Relaxed structures from a DFT study of a 4-layer stack of MoSe2 in AbA BcB CbC BcB stacking; sites lettered from the bottom, anions in capitals

They can include metastable forms, forms that only their symmetry keeps from distorting, and reference structures, such as a clean host or a free molecule. Many lattices were held, and may come from another functional.

A free-standing sheet (4 Mo and 8 Se atoms), relaxed in r2SCAN+rVV10:
12
Lattice="2.8598 -1.6511 0 2.8598 1.6511 0 0 0 37" pbc="T T F"
Se 0 0 6.978
Mo 1.907 0 8.638
Se 0 0 10.3
Se 1.907 0 13.552
Mo 3.813 0 15.213
Se 1.907 0 16.875
Se 3.813 0 20.123
Mo 1.907 0 21.785
Se 3.813 0 23.447
Se 1.907 0 26.701
Mo 3.813 0 28.363
Se 1.907 0 30.024

A free-standing sheet (4 Mo and 8 Se atoms), relaxed in rev-vdW-DF2:
12
Lattice="2.8525 -1.6469 0 2.8525 1.6469 0 0 0 38" pbc="T T F"
Se 0 0 7.543
Mo 1.902 0 9.22
Se 0 0 10.901
Se 1.902 0 14.055
Mo 3.803 0 15.734
Se 1.902 0 17.415
Se 3.803 0 20.579
Mo 1.902 0 22.26
Se 3.803 0 23.941
Se 1.902 0 27.104
Mo 3.803 0 28.785
Se 1.902 0 30.463

A free-standing sheet (4 Mo and 8 Se atoms), relaxed in optB86b-vdW:
12
Lattice="2.8502 -1.6456 0 2.8502 1.6456 0 0 0 38" pbc="T T F"
Se 0 0 7.524
Mo 1.9 0 9.202
Se 0 0 10.884
Se 1.9 0 14.049
Mo 3.8 0 15.729
Se 1.9 0 17.411
Se 3.8 0 20.585
Mo 1.9 0 22.266
Se 3.8 0 23.947
Se 1.9 0 27.12
Mo 3.8 0 28.802
Se 1.9 0 30.48

A free-standing sheet (4 Mo and 8 Se atoms), relaxed in LDA:
12
Lattice="2.8095 -1.6221 0 2.8095 1.6221 0 0 0 37" pbc="T T F"
Se 0 0 7.275
Mo 1.873 0 8.936
Se 0 0 10.601
Se 1.873 0 13.643
Mo 3.746 0 15.306
Se 1.873 0 16.972
Se 3.746 0 20.024
Mo 1.873 0 21.689
Se 3.746 0 23.354
Se 1.873 0 26.402
Mo 3.746 0 28.068
Se 1.873 0 29.729
